Relaxed structures from a DFT study of the gas-phase protolysis InCl3 + HI → InCl2I + HCl

They can include metastable forms and fragments. Learned potentials proposed many of the starting structures.

The products' complex (3 Cl, 1 H, 1 I and 1 In atoms, singlet), relaxed in ωB97X-D3(BJ):
6
pbc="F F F"
In 0.217 0.139 -0.788
Cl -2.099 0.091 -0.591
Cl 1.159 2.238 -0.761
Cl 0.258 -0.302 1.952
I 1.493 -1.926 -1.688
H -1.029 -0.239 1.876

The reactants' complex (3 Cl, 1 H, 1 I and 1 In atoms, singlet), relaxed in ωB97X-D3(BJ):
6
pbc="F F F"
In -0.248 0.836 0.069
Cl 0.061 0.499 -2.199
Cl -2.392 0.934 0.906
Cl 1.415 1.908 1.25
I 0.37 -1.958 0.753
H 0.795 -2.218 -0.778
